Relaxed structures: Pm-3m ScAl3(110) on F-43m BN(110)

3 cells of ScAl3(110) on 8 of BN(110), with [1-11] along [001]; the film is strained by +2.2% and +2.2% in the plane and −0.8% along its normal. The learned potential PET-MAD placed the film on the substrate, for up to three pairs of terminations. DFT then relaxed up to 6 Å on each side of the interface, with the rest of the substrate held and the rest of the film rigid, and the same atoms of each slab alone.

The strained slab of Pm-3m ScAl3(110) alone (36 Al and 12 Sc atoms), relaxed in r2SCAN+rVV10:
48
Lattice="0 7.2211 0 -10.2122 0 0 0 0 23.04" pbc="T T F"
Sc -9.828 2.051 6.538
Al -4.722 2.052 6.546
Al -8.126 4.459 6.546
Sc -3.019 4.458 6.538
Sc -6.425 6.866 6.538
Al -1.318 6.867 6.546
Al -2.182 2.049 7.899
Al -7.262 2.053 7.898
Al -5.586 4.457 7.899
Al -0.454 4.46 7.899
Al -8.99 6.864 7.899
Al -3.858 6.867 7.898
Al -9.828 2.051 9.399
Sc -4.722 2.05 9.448
Sc -8.126 4.457 9.448
Al -3.02 4.458 9.398
Al -6.424 6.865 9.398
Sc -1.318 6.864 9.448
Al -7.293 2.031 10.805
Al -2.151 2.069 10.805
Al -0.485 4.438 10.805
Al -5.555 4.476 10.805
Al -3.889 6.845 10.805
Al -8.959 6.883 10.805
Sc -9.828 2.049 12.296
Al -4.721 2.051 12.277
Al -8.125 4.458 12.277
Sc -3.02 4.456 12.296
Sc -6.424 6.863 12.296
Al -1.317 6.865 12.277
Al -7.277 2.044 13.72
Al -2.165 2.053 13.721
Al -5.569 4.46 13.721
Al -0.469 4.452 13.72
Al -8.973 6.867 13.721
Al -3.873 6.859 13.72
Sc -4.725 2.046 15.122
Sc -8.129 4.453 15.122
Sc -1.321 6.86 15.122
Al -9.833 2.048 15.357
Al -3.025 4.455 15.357
Al -6.429 6.862 15.357
Al -7.321 1.984 16.49
Al -2.128 2.109 16.49
Al -0.513 4.391 16.49
Al -5.533 4.516 16.49
Al -3.917 6.798 16.49
Al -8.937 6.923 16.49

The interface (36 Al, 88 B, 88 N and 12 Sc atoms), relaxed in r2SCAN+rVV10:
224
Lattice="0 7.2211 0 -10.2122 0 0 0 0 38.4" pbc="T T F"
N -8.936 2.765 6.961
N -6.383 2.765 6.961
N -3.83 2.765 6.961
N -1.277 2.765 6.961
N -8.936 6.375 6.961
N -6.383 6.375 6.961
N -3.83 6.375 6.961
N -1.277 6.375 6.961
B -7.66 3.421 7.18
B -5.107 3.421 7.18
B -2.554 3.421 7.18
B -0.001 3.421 7.18
B -7.66 7.031 7.18
B -5.107 7.031 7.18
B -2.554 7.031 7.18
B -0.001 7.031 7.18
N -7.66 0.923 8.202
N -5.106 0.923 8.202
N -2.553 0.923 8.202
N 0 0.923 8.202
B -8.936 1.801 8.184
B -6.383 1.801 8.184
B -3.83 1.801 8.184
B -1.277 1.801 8.184
N -7.66 4.534 8.202
N -5.106 4.534 8.202
N -2.553 4.534 8.202
N 0 4.534 8.202
B -8.936 5.412 8.184
B -6.383 5.412 8.184
B -3.83 5.412 8.184
B -1.277 5.412 8.184
N -8.936 2.706 9.509
N -6.383 2.706 9.509
N -3.83 2.706 9.509
N -1.277 2.706 9.509
B -7.659 3.607 9.525
B -5.106 3.607 9.525
B -2.553 3.607 9.525
B 0 3.607 9.525
N -8.936 6.317 9.509
N -6.383 6.317 9.509
N -3.83 6.317 9.509
N -1.277 6.317 9.509
B -7.659 7.217 9.525
B -5.106 7.217 9.525
B -2.553 7.217 9.525
B 0 7.217 9.525
N -7.659 0.903 10.777
N -5.106 0.903 10.777
N -2.553 0.903 10.777
N 0 0.903 10.777
B -8.936 1.805 10.777
B -6.383 1.805 10.777
B -3.83 1.805 10.777
B -1.276 1.805 10.777
N -7.659 4.513 10.777
N -5.106 4.513 10.777
N -2.553 4.513 10.777
N 0 4.513 10.777
B -8.936 5.416 10.777
B -6.383 5.416 10.777
B -3.83 5.416 10.777
B -1.276 5.416 10.777
B -7.659 0 12.054
B -5.106 0 12.054
B -2.553 0 12.054
B 0 0 12.054
N -8.936 2.708 12.054
N -6.383 2.708 12.054
N -3.83 2.708 12.054
N -1.276 2.708 12.054
B -7.659 3.611 12.054
B -5.106 3.611 12.054
B -2.553 3.611 12.054
B 0 3.611 12.054
N -8.936 6.319 12.054
N -6.383 6.319 12.054
N -3.83 6.319 12.054
N -1.276 6.319 12.054
N -7.659 0.903 13.33
N -5.106 0.903 13.33
N -2.553 0.903 13.33
N 0 0.903 13.33
B -8.936 1.805 13.33
B -6.383 1.805 13.33
B -3.83 1.805 13.33
B -1.276 1.805 13.33
N -7.659 4.513 13.33
N -5.106 4.513 13.33
N -2.553 4.513 13.33
N 0 4.513 13.33
B -8.936 5.416 13.33
B -6.383 5.416 13.33
B -3.83 5.416 13.33
B -1.276 5.416 13.33
B -7.659 0 14.607
B -5.106 0 14.607
B -2.553 0 14.607
B 0 0 14.607
N -8.936 2.708 14.607
N -6.383 2.708 14.607
N -3.83 2.708 14.607
N -1.276 2.708 14.607
B -7.659 3.611 14.607
B -5.106 3.611 14.607
B -2.553 3.611 14.607
B 0 3.611 14.607
N -8.936 6.319 14.607
N -6.383 6.319 14.607
N -3.83 6.319 14.607
N -1.276 6.319 14.607
N -7.659 0.903 15.883
N -5.106 0.903 15.883
N -2.553 0.903 15.883
N 0 0.903 15.883
B -8.936 1.805 15.883
B -6.383 1.805 15.883
B -3.83 1.805 15.883
B -1.276 1.805 15.883
N -7.659 4.513 15.883
N -5.106 4.513 15.883
N -2.553 4.513 15.883
N 0 4.513 15.883
B -8.936 5.416 15.883
B -6.383 5.416 15.883
B -3.83 5.416 15.883
B -1.276 5.416 15.883
B -7.663 3.601 17.14
N -1.274 6.323 17.144
B -10.207 7.214 17.147
B -5.11 7.208 17.137
N -8.939 2.707 17.16
N -6.386 2.708 17.16
N -3.824 2.711 17.153
N -1.272 2.71 17.154
B -5.101 3.611 17.175
B -2.55 3.607 17.152
B -0.001 3.614 17.158
N -8.933 6.314 17.165
N -6.384 6.307 17.157
N -3.836 6.311 17.16
B -7.659 7.214 17.161
B -2.556 7.215 17.151
N -7.662 0.913 18.445
N -5.107 0.931 18.45
N -2.543 0.908 18.409
N 0 0.912 18.445
B -6.396 1.795 18.442
B -3.811 1.813 18.443
B -1.278 1.794 18.435
N -0.009 4.533 18.433
B -1.273 5.433 18.421
B -8.949 1.798 18.461
N -7.662 4.518 18.47
N -5.106 4.491 18.473
N -2.546 4.535 18.451
B -8.938 5.407 18.473
B -6.363 5.392 18.483
B -3.838 5.392 18.471
B -7.697 3.442 19.5
B -5.119 7.065 19.477
B -2.543 3.547 19.617
B -10.198 7.138 19.598
B -7.606 7.149 19.64
N -6.447 2.692 19.715
N -3.794 2.708 19.697
N -1.29 2.673 19.685
N -8.967 2.758 19.707
B -0.035 3.594 19.686
N -1.253 6.342 19.68
N -8.916 6.37 19.711
N -6.352 6.357 19.677
N -3.834 6.388 19.673
B -2.539 7.215 19.665
B -5.108 3.531 19.772
Al -2.708 1.864 21.148
Al -1.02 5.041 21.144
Al -7.022 1.873 21.442
Al -3.576 6.555 21.596
Al -8.839 6.864 21.629
Al -5.326 4.38 21.724
Sc -10.03 2.506 21.76
Al -7.85 4.293 22.854
Al -4.639 1.914 22.976
Sc -6.2 6.741 22.999
Al -1.063 6.881 23.012
Sc -2.837 4.308 23.092
Al -0.19 4.301 24.25
Al -7.152 1.903 24.35
Al -1.912 1.899 24.287
Al -5.413 4.299 24.443
Al -8.767 6.744 24.395
Al -3.646 6.751 24.46
Al -9.631 1.911 25.732
Sc -4.504 1.893 25.834
Sc -7.922 4.296 25.817
Al -2.792 4.295 25.85
Al -6.227 6.713 25.837
Sc -1.09 6.698 25.82
Al -7.06 1.895 27.277
Al -1.959 1.887 27.276
Al -5.363 4.294 27.276
Al -0.252 4.303 27.277
Al -8.768 6.701 27.276
Al -3.656 6.71 27.277
Sc -9.618 1.89 28.647
Sc -2.81 4.297 28.647
Sc -6.214 6.704 28.647
Al -4.513 1.892 28.705
Al -7.917 4.299 28.705
Al -1.108 6.706 28.705
Al -7.074 1.879 30.201
Al -1.947 1.908 30.198
Al -5.351 4.315 30.198
Al -0.266 4.286 30.201
Al -8.755 6.722 30.198
Al -3.67 6.693 30.201
Al -9.616 1.898 31.549
Al -2.808 4.305 31.549
Al -6.212 6.712 31.549
Sc -4.512 1.894 31.561
Sc -7.916 4.301 31.561
Sc -1.108 6.708 31.561

The strained slab of Pm-3m ScAl3(110) alone (36 Al and 12 Sc atoms), relaxed in r2SCAN+rVV10:
48
Lattice="0 7.2211 0 -10.2122 0 0 0 0 23.04" pbc="T T F"
Al -2.08 2.009 6.531
Al -7.128 2.101 6.53
Al -5.484 4.416 6.531
Al -0.32 4.508 6.53
Al -8.888 6.823 6.531
Al -3.724 6.916 6.53
Al -4.604 2.055 7.68
Al -8.008 4.462 7.68
Al -1.199 6.87 7.679
Sc -9.709 2.055 7.905
Sc -2.901 4.463 7.905
Sc -6.305 6.869 7.905
Al -2.056 2.043 9.31
Al -7.148 2.069 9.31
Al -5.46 4.45 9.311
Al -0.34 4.476 9.31
Al -8.864 6.857 9.311
Al -3.744 6.883 9.31
Al -9.707 2.056 10.732
Sc -4.601 2.057 10.73
Sc -8.006 4.464 10.73
Al -2.899 4.463 10.732
Al -6.303 6.871 10.732
Sc -1.197 6.871 10.73
Al -7.15 2.062 12.207
Al -2.05 2.053 12.206
Al -5.454 4.46 12.206
Al -0.342 4.469 12.207
Al -8.858 6.868 12.206
Al -3.746 6.876 12.207
Sc -9.709 2.056 13.577
Al -4.603 2.058 13.636
Al -8.007 4.465 13.636
Sc -2.901 4.463 13.577
Sc -6.305 6.87 13.577
Al -1.199 6.873 13.636
Al -7.165 2.045 15.131
Al -2.037 2.074 15.128
Al -5.441 4.481 15.128
Al -0.356 4.452 15.131
Al -8.845 6.888 15.128
Al -3.76 6.859 15.131
Al -9.707 2.064 16.48
Sc -4.603 2.06 16.491
Sc -8.007 4.467 16.491
Al -2.898 4.471 16.48
Al -6.303 6.879 16.48
Sc -1.198 6.874 16.491
